Relaxed structures: Ti on AlGaAs2(001)

The contact is strained to fit the semiconductor's face, in one or more orientations, and the learned potential PET-MAD chose the terminations. DFT then relaxed each cell, with the semiconductor's middle held.

A periodic cell with two interfaces (Al12As27Ga12Ti42), relaxed in r2SCAN:
93
Lattice="4.0147 4.0147 0 -8.0294 4.0147 0 -1.9116 0.4688 38.1503" pbc="T T T"
As -6.022 4.015 0
As -2.007 4.015 0
As 2.007 4.015 0
Al -2.007 2.007 1.411
Al -6.022 6.022 1.411
Al -2.007 6.022 1.411
As -4.015 2.007 2.822
As 0 2.007 2.822
As -4.015 6.022 2.822
Ga -8.029 4.015 4.245
Ga -4.015 4.015 4.245
Ga 0 4.015 4.245
As -6.048 4.035 5.642
As -1.998 4.016 5.663
As 2.005 4.009 5.683
Al -2.025 6.057 7.048
Al -1.975 2.015 7.107
Al -6.178 5.998 7.111
As -3.999 1.95 8.416
As -4.109 6.089 8.359
As -0.07 2.211 8.742
Ga 2.52 4.373 9.916
Ga -3.722 3.853 9.969
Ti -0.16 4.277 10.416
Ti -4.056 6.412 10.767
As -1.627 6.514 11.09
Ti 0.639 1.464 11.328
Ga -2.033 2.351 11.484
Ti -2.694 4.606 12.499
Ti 2.406 4.106 12.7
As -0.072 3.439 12.923
As -5.189 5.545 12.898
Ti -4.167 1.982 13.117
Ti -2.909 7.244 13.233
Ti -7.26 5.577 14.591
Ti -1.896 2.82 14.681
Ti -4.399 4.176 14.891
Ti 0.725 4.374 15.308
Ti -1.965 5.711 15.295
Ti -4.775 7.066 15.276
Ti -6.481 3.867 16.917
Ti -1.097 1.17 16.999
Ti -3.819 2.475 17.008
Ti 1.407 2.648 17.366
Ti -1.306 3.986 17.369
Ti -3.938 5.366 17.447
Ti 0.931 4.765 19.126
Ti -1.719 6.104 19.17
Ti -4.437 7.438 19.213
Ti -0.578 2.259 19.564
Ti -3.236 3.633 19.585
Ti -5.937 4.911 19.591
Ti 1.618 2.972 21.352
Ti -0.995 4.366 21.377
Ti -3.683 5.713 21.446
Ti -2.546 1.868 21.651
Ti -5.196 3.212 21.729
Ti -7.992 4.511 21.803
Ti -0.429 2.59 23.534
Ti -5.736 5.238 23.529
Ti -2.862 3.987 23.625
Ti 1.889 4.224 23.838
Ti -0.576 5.687 23.872
Ti -3.422 6.875 24.169
As -2.397 2.138 25.568
Ti -4.752 4.004 25.737
As -5.593 6.617 25.797
Ti -7.865 5.021 25.874
Ti -0.208 3.868 26.007
As -2.185 5.517 25.956
Ti -3.759 6.777 27.568
Ti 2.026 4.496 27.671
Al -4.18 2.214 27.894
Al -5.699 4.571 28.01
Al 0.123 2.379 28.311
As -2.035 2.472 29.548
As -2.015 6.47 29.578
As -5.678 6.552 29.568
Ga -1.951 4.484 31.037
Ga -5.903 4.442 31.072
Ga 2.083 4.577 31.081
As -7.933 4.497 32.462
As -3.916 4.479 32.491
As 0.066 4.467 32.459
Al -3.919 2.476 33.895
Al 0.096 2.476 33.895
Al -3.919 6.491 33.895
As -1.912 2.476 35.306
As -5.926 6.491 35.306
As -1.912 6.491 35.306
Ga -5.926 4.484 36.728
Ga -1.912 4.484 36.728
Ga 2.103 4.484 36.728

A periodic cell with two interfaces (Al24As56Ga24Ti78), relaxed in r2SCAN:
182
Lattice="-8.0294 0 0 -4.0147 -12.0441 0 -4.7541 -3.2182 37.2176" pbc="T T T"
As -10.037 -8.029 0
As -6.022 -8.029 0
As -6.022 -4.015 0
As -2.007 -4.015 0
As -6.022 0 0
As -2.007 0 0
Al -10.037 -10.037 1.411
Al -6.022 -10.037 1.411
Al -10.037 -6.022 1.411
Al -6.022 -6.022 1.411
Al -6.022 -2.007 1.411
Al -2.007 -2.007 1.411
As -8.029 -10.037 2.822
As -4.015 -10.037 2.822
As -8.029 -6.022 2.822
As -4.015 -6.022 2.822
As -8.029 -2.007 2.822
As -4.015 -2.007 2.822
Ga -12.044 -12.044 4.245
Ga -8.029 -12.044 4.245
Ga -8.029 -8.029 4.245
Ga -4.015 -8.029 4.245
Ga -8.029 -4.015 4.245
Ga -4.015 -4.015 4.245
As -6.037 -12 5.639
As -6.007 -3.995 5.647
As -10.074 -12.084 5.713
As -6.005 -8.117 5.666
As -10.04 -8.044 5.709
As -1.999 -3.963 5.678
Al -5.834 -6.063 6.918
Al -9.825 -5.98 7.043
Al -10.181 -10.067 7.147
Al -2.094 -1.912 7.073
Al -6.013 -10.079 7.176
Al -6.121 -2.069 7.195
As -3.833 -6.285 8.338
As -7.728 -5.729 8.384
As -8.134 -10.11 8.509
As -8.195 -1.78 8.535
As -4.071 -1.71 8.471
As -12.128 -10.355 8.776
Ga -3.885 -8.151 10.006
Ti -8.993 -11.858 10.149
Ga -6.751 -7.389 10.075
Ga -9.318 -6.434 10.36
As -4.219 -5.159 10.548
Ti -6.102 -9.786 10.588
Ga -9.027 -9.061 10.631
Ti -6.921 -4.728 10.608
Ga -8.839 -2.946 10.637
Ga -3.403 -2.758 10.59
Ti -12.09 -12.33 10.702
As -6.142 -2.201 10.949
As -6.734 -12.122 11.202
Ti -10.059 -4.707 12.168
Ti -5.028 -6.716 12.324
Ti -11.128 -9.396 12.367
Ti -8.072 -7.444 12.518
Ti -8.589 -13.135 12.745
Ti -8.203 -10.426 12.802
Ti -4.85 -3.732 12.765
Ti -2.109 -2.058 12.884
Ti -7.539 -2.371 13.048
As -10.756 -11.817 13.126
Ti -5.351 -11.423 13.134
As -5.928 -8.946 13.095
As -7.194 -5.09 13.099
As -10.604 -7.022 13.276
Ti -6.467 -6.924 14.902
Ti -12.117 -8.65 14.963
Ti -9.043 -5.075 14.981
Ti -3.399 -3.163 15.123
Ti -7.157 -12.474 15.199
Ti -9.236 -8.068 15.158
Ti -3.844 -5.816 15.175
Ti -6.148 -4.044 15.235
Ti -12.268 -11.603 15.338
Ti -9.602 -10.698 15.259
Ti -5.92 -1.411 15.252
Ti -6.934 -9.76 15.391
Ti -8.915 -2.208 15.509
Ti -8.043 -6.587 17.211
Ti -5.519 -8.281 17.299
Ti -11.329 -10.095 17.405
Ti -5.431 -5.564 17.372
Ti -10.538 -4.511 17.408
Ti -7.71 -3.843 17.419
Ti -11.334 -12.95 17.538
Ti -5.769 -11.38 17.474
Ti -10.796 -7.39 17.452
Ti -4.971 -2.856 17.542
Ti -8.593 -11.984 17.611
Ti -8.617 -9.2 17.572
Ti -2.467 -1.795 17.724
Ti -6.772 -9.834 19.381
Ti -6.55 -7.078 19.63
Ti -8.58 -2.375 19.639
Ti -11.96 -5.975 19.738
Ti -9.041 -5.121 19.711
Ti -9.843 -13.431 19.846
Ti -12.169 -8.786 19.752
Ti -6.23 -4.197 19.79
Ti -12.345 -11.68 19.9
Ti -9.707 -10.574 19.862
Ti -9.551 -7.797 20.044
Ti -3.457 -3.218 20.019
Ti -7.219 -12.431 20.223
Ti -5.564 -10.194 21.829
Ti -7.598 -8.447 21.805
Ti -7.425 -5.764 21.837
Ti -10.395 -6.264 22.034
Ti -7.251 -2.864 21.995
Ti -13.335 -12.996 22.121
Ti -4.931 -7.406 22.132
Ti -10.755 -9.42 22.206
Ti -4.781 -4.655 22.164
Ti -8.665 -13.895 22.304
Ti -10.732 -12.151 22.3
Ti -8.337 -10.92 22.424
Ti -10.13 -3.515 22.467
As -12.535 -11.006 24.038
Ti -9.216 -7.971 23.98
As -8.777 -5.314 23.993
Ti -6.723 -12.728 24.338
Ti -6.89 -9.596 24.294
As -3.941 -3.192 24.318
Ti -6.539 -6.768 24.361
Ti -6.413 -3.996 24.387
Ti -11.771 -13.331 24.548
Ti -12.075 -8.548 24.64
Ti -11.389 -5.653 24.561
Ti -10.018 -10.789 24.942
Ti -9.57 -3.221 25.25
Ti -9.103 -13.535 25.742
As -7.687 -11.312 26.184
As -5.849 -8.163 26.309
As -10.424 -7.275 26.251
Al -8.285 -8.705 26.478
As -7.249 -2.868 26.462
Ti -13.253 -10.65 26.579
Al -6.547 -5.299 26.967
Al -14.566 -13.597 27.157
Al -11.01 -12.418 27.278
Al -10.622 -4.824 27.271
Al -10.981 -9.381 27.468
As -8.807 -13.281 28.526
As -8.574 -5.241 28.595
As -4.668 -5.221 28.595
As -12.815 -13.074 28.841
As -8.897 -9.196 28.778
As -13.02 -9.389 28.878
Ga -8.689 -11.291 30.015
Ga -4.791 -3.236 30.044
Ga -12.802 -7.219 30.056
Ga -8.806 -7.154 30.135
Ga -8.694 -3.245 30.064
Ga -12.768 -11.223 30.396
As -10.818 -7.222 31.54
As -6.768 -7.225 31.533
As -10.765 -3.21 31.474
As -6.741 -3.211 31.545
As -14.85 -11.253 31.614
As -10.654 -11.262 31.579
Al -14.791 -13.255 32.962
Al -10.776 -13.255 32.962
Al -10.776 -9.24 32.962
Al -6.761 -9.24 32.962
Al -10.776 -5.225 32.962
Al -6.761 -5.225 32.962
As -12.783 -13.255 34.373
As -8.769 -13.255 34.373
As -12.783 -9.24 34.373
As -8.769 -9.24 34.373
As -12.783 -5.225 34.373
As -8.769 -5.225 34.373
Ga -12.783 -11.248 35.795
Ga -8.769 -11.248 35.795
Ga -12.783 -7.233 35.795
Ga -8.769 -7.233 35.795
Ga -8.769 -3.218 35.795
Ga -4.754 -3.218 35.795

A periodic cell with two interfaces (Al20As46Ga21Ti58), relaxed in r2SCAN:
145
Lattice="4.0147 4.0147 0 -12.0441 8.0294 0 2.2483 -5.5824 36.3591" pbc="T T T"
As -6.022 4.015 0
As -2.007 4.015 0
As 2.007 4.015 0
As -10.037 8.029 0
As -6.022 8.029 0
Al -2.007 2.007 1.411
Al 2.007 2.007 1.411
Al -6.022 6.022 1.411
Al -2.007 6.022 1.411
Al -6.022 10.037 1.411
As 0 2.007 2.822
As -8.029 6.022 2.822
As -4.015 6.022 2.822
As 0 6.022 2.822
As -8.029 10.037 2.822
Ga 0 0 4.245
Ga -4.015 4.015 4.245
Ga 0 4.015 4.245
Ga -8.029 8.029 4.245
Ga -4.015 8.029 4.245
As 2.011 3.984 5.62
As -5.994 8.123 5.646
As -6.017 3.996 5.679
As -2.045 4.017 5.705
As -10.04 8.021 5.684
Al -5.961 6.09 6.949
Al -2.095 1.93 7.036
Al 1.989 2.018 7.075
Al -2.111 6.032 7.153
Al -10.027 6.062 7.182
As -0.072 2.097 8.336
As -7.842 6.145 8.45
As -8.066 9.657 8.521
As -0.046 5.637 8.553
As -4.164 5.976 8.637
Ga -7.431 4.056 9.744
Ga 0.679 0.693 10.149
Ga 2.584 3.049 10.106
Ti -8.73 7.777 10.205
Ga -2.699 2.577 10.34
Ga -2.047 5.737 10.262
Ti 0.061 3.649 10.379
Ti -6.084 6.263 10.692
Ti -11.058 6.218 11.003
Ga -8.499 5.476 11.821
Ti -6.245 3.819 12.093
Ti -1.612 0.869 12.157
Ti 2.194 1.351 12.293
Ti -2.086 4.187 12.345
As -7.3 7.9 12.36
As -4.289 5.856 12.546
As -4.081 2.257 12.738
As 0.137 2.87 12.882
As 0.033 -0.857 13.064
Ti -9.494 7.118 13.805
Ti -6.744 5.827 13.933
Ti -4.858 7.983 14.116
Ti -2.029 2.594 14.5
Ti -2.403 6.224 14.511
Ti -4.364 4.174 14.561
Ti -7.564 9.193 14.591
Ti 0.253 0.993 14.76
Ti 2.137 3.038 14.806
Ti -0.046 4.662 14.825
Ti -9.192 5.833 16.221
Ti -6.83 4.285 16.285
Ti -6.771 7.424 16.469
Ti 2.473 0.76 16.59
Ti 0.067 -0.919 16.659
Ti -4.609 2.606 16.733
Ti -4.37 5.953 16.666
Ti -2.136 4.251 16.82
Ti -2.007 1.044 16.87
Ti 0.343 2.72 16.938
Ti 0.988 -2.46 18.469
Ti -8.891 3.976 18.534
Ti 3.294 -0.617 18.638
Ti -6.445 5.657 18.735
Ti -6.48 2.427 18.753
Ti 2.325 2.8 18.8
Ti -4.046 0.829 18.927
Ti 0.458 0.572 18.959
Ti -4.081 4.115 18.988
Ti -1.737 2.591 19.165
Ti -8.912 5.733 20.591
Ti -6.865 7.579 20.765
Ti -6.303 4.112 21.03
Ti -4.388 6.112 20.978
Ti 0.348 -1.448 21.058
Ti -1.654 0.497 21.15
Ti -3.654 2.486 21.113
Ti 0.207 2.689 21.078
Ti 2.399 0.627 21.156
Ti -1.961 4.757 21.17
As -8.749 4.143 22.584
Ti 0.351 0.469 23.128
Ti -3.852 0.637 23.142
Ti -1.791 2.537 23.103
Ti -4.177 4.187 23.15
Ti -1.685 -1.471 23.175
Ti 2.581 -1.325 23.153
Ti 4.585 0.722 23.244
Ti -6.195 6.009 23.18
Ti -6.654 2.597 23.279
As 0.222 2.518 24.905
As 0.509 -1.431 25.02
As -4.011 2.421 25.053
Ti -9.168 4.503 25.117
As -7.796 6.772 25.085
As -4.239 6.076 25.185
Al -6.395 4.454 25.506
Al -3.729 0.405 26.43
Al 0.263 0.571 26.417
Al 4.226 0.667 26.607
Al -3.671 4.268 26.687
As 2.377 -3.529 27.738
As -1.735 0.455 27.834
As 2.197 0.515 27.899
As -5.762 4.379 27.897
As -1.635 4.411 27.927
Ga 2.265 -1.579 29.227
Ga -5.795 6.51 29.169
Ga -1.758 -1.522 29.312
Ga -5.815 2.408 29.32
Ga -1.75 2.412 29.312
As 0.264 -1.561 30.689
As 4.268 -1.559 30.662
As -7.835 2.441 30.686
As -3.774 2.445 30.702
As 0.251 2.45 30.719
Al 0.241 -3.575 32.104
Al -3.774 0.44 32.104
Al 0.241 0.44 32.104
Al -7.788 4.454 32.104
Al -3.774 4.454 32.104
As 2.248 -3.575 33.515
As -5.781 0.44 33.515
As -1.766 0.44 33.515
As 2.248 0.44 33.515
As -5.781 4.454 33.515
Ga -1.766 -1.568 34.937
Ga 2.248 -1.568 34.937
Ga -5.781 2.447 34.937
Ga -1.766 2.447 34.937
Ga -5.781 6.462 34.937

A periodic cell with two interfaces (Al20As47Ga20Ti64), relaxed in r2SCAN:
151
Lattice="4.0147 8.0294 0 -8.0294 4.0147 0 -0.7992 2.0015 37.4052" pbc="T T T"
As -6.022 4.015 0
As -2.007 4.015 0
As 2.007 4.015 0
As -2.007 8.029 0
As 2.007 8.029 0
Al -2.007 2.007 1.411
Al -6.022 6.022 1.411
Al -2.007 6.022 1.411
Al 2.007 6.022 1.411
Al -2.007 10.037 1.411
As 0 2.007 2.822
As -4.015 6.022 2.822
As 0 6.022 2.822
As -4.015 10.037 2.822
As 0 10.037 2.822
Ga -4.015 4.015 4.245
Ga 0 4.015 4.245
Ga -4.015 8.029 4.245
Ga 0 8.029 4.245
Ga -4.015 12.044 4.245
As -6.002 8.033 5.636
As -2.018 3.94 5.662
As -6.012 4.001 5.661
As 2.001 8.046 5.698
As -2.023 8.076 5.675
Al -6.021 6.031 7.025
Al -2.088 5.999 6.962
Al 2.038 6.002 7.06
Al -1.924 10.065 7.146
Al -2.051 1.99 7.191
As -0.092 6.087 8.286
As -4.042 5.951 8.444
As 0.06 1.954 8.501
As -3.957 10.288 8.533
As 0.003 10.17 8.742
Ga -0.074 4.066 9.613
Ga -3.905 8.066 9.601
Ga 0.838 7.966 9.654
Ga -4.381 4.446 10.409
Ti -2.011 9.981 10.516
Ga -7.161 4.938 10.615
Ti 2.921 6.917 10.861
As -6.055 8.539 10.979
As -1.934 7.392 11.115
Ti -0.067 5.872 11.81
As -1.132 3.482 11.902
Ti -4.07 7.922 12.363
Ti -3.364 2.624 12.602
Ti -5.594 4.363 12.617
As 1.111 8.082 12.571
As -3.367 10.419 12.708
Ti -0.506 0.974 12.896
Ti -2.861 5.518 12.934
Ti -6.731 7.078 13.007
Ti -1.335 8.889 13.182
Ti 2.247 5.835 13.367
Ti -1.062 3.921 14.524
Ti 0.096 6.703 14.702
Ti -4.985 6.137 14.82
Ti -3.612 8.714 14.921
Ti 1.67 9.248 14.936
Ti -2.621 11.347 14.95
Ti -3.746 3.713 15.177
Ti -7.678 5.779 15.59
Ti -2.398 6.264 15.647
Ti -6.453 8.413 15.649
Ti -0.957 9.102 15.864
Ti -5.227 10.91 15.869
Ti -1.795 2.808 17.151
Ti -5.58 4.624 17.28
Ti -0.313 5.383 17.369
Ti -4.45 7.414 17.359
Ti -3.092 10.1 17.438
Ti 0.942 7.935 17.542
Ti -4.37 12.539 18.063
Ti -2.982 5.097 18.208
Ti -7.139 6.936 18.157
Ti -1.753 7.686 18.197
Ti -0.351 10.294 18.282
Ti -5.694 9.712 18.431
Ti -5.112 6.067 19.76
Ti -2.519 11.423 19.804
Ti -1.02 3.935 19.887
Ti 1.782 9.458 19.918
Ti 0.156 6.668 20.001
Ti -3.557 8.643 20.09
Ti -3.753 3.702 20.633
Ti -6.397 8.37 20.744
Ti -5.189 11.078 20.848
Ti -0.787 9.126 20.927
Ti -2.485 6.129 20.958
Ti -7.64 5.72 21.139
Ti -2.985 10.249 22.227
Ti -5.533 4.732 22.336
Ti -4.548 7.222 22.26
Ti -1.802 2.706 22.37
Ti -0.218 5.393 22.49
Ti 1.158 8.066 23.011
Ti -1.922 7.832 23.09
Ti -5.468 9.615 23.421
Ti -0.333 10.441 23.419
Ti -3.988 12.41 23.74
Ti -3.27 5.346 24.007
Ti -6.51 6.81 24.165
As -1.011 3.951 24.397
As -4.173 7.787 24.822
As -5.515 4.272 24.885
As -0.537 8.582 25.113
Ti -2.938 10.076 25.056
Ti 0.026 6.082 25.229
Ti 1.89 9.886 25.287
As -5.579 11.221 25.409
As -7.633 5.922 26.369
As -2.239 6.026 26.462
Ti -0.649 10.584 26.617
Ti -4.726 5.899 26.743
Al -7.019 8.311 27.167
Al -2.755 8.388 27.316
Al -2.475 3.749 27.434
Al -3.039 11.75 27.394
Al 1.283 8.423 27.505
As -4.885 8.071 28.641
As -4.823 3.989 28.819
As -0.787 8.124 28.864
As -0.668 3.984 29.014
As -4.852 11.988 29.018
Ga -4.808 6.11 30.188
Ga -0.823 6.043 30.298
Ga -4.881 9.975 30.332
Ga -0.729 1.981 30.387
Ga -0.79 10.033 30.38
As -6.742 6.01 31.74
As -2.837 6.034 31.695
As -2.842 10.019 31.734
As 1.166 6.009 31.753
As 1.235 10.042 31.759
Al -2.806 4.009 33.15
Al -6.821 8.024 33.15
Al -2.806 8.024 33.15
Al 1.208 8.024 33.15
Al -2.806 12.038 33.15
As -4.814 4.009 34.561
As -0.799 4.009 34.561
As -4.814 8.024 34.561
As -0.799 8.024 34.561
As -4.814 12.038 34.561
Ga -0.799 2.002 35.983
Ga -4.814 6.016 35.983
Ga -0.799 6.016 35.983
Ga -4.814 10.031 35.983
Ga -0.799 10.031 35.983
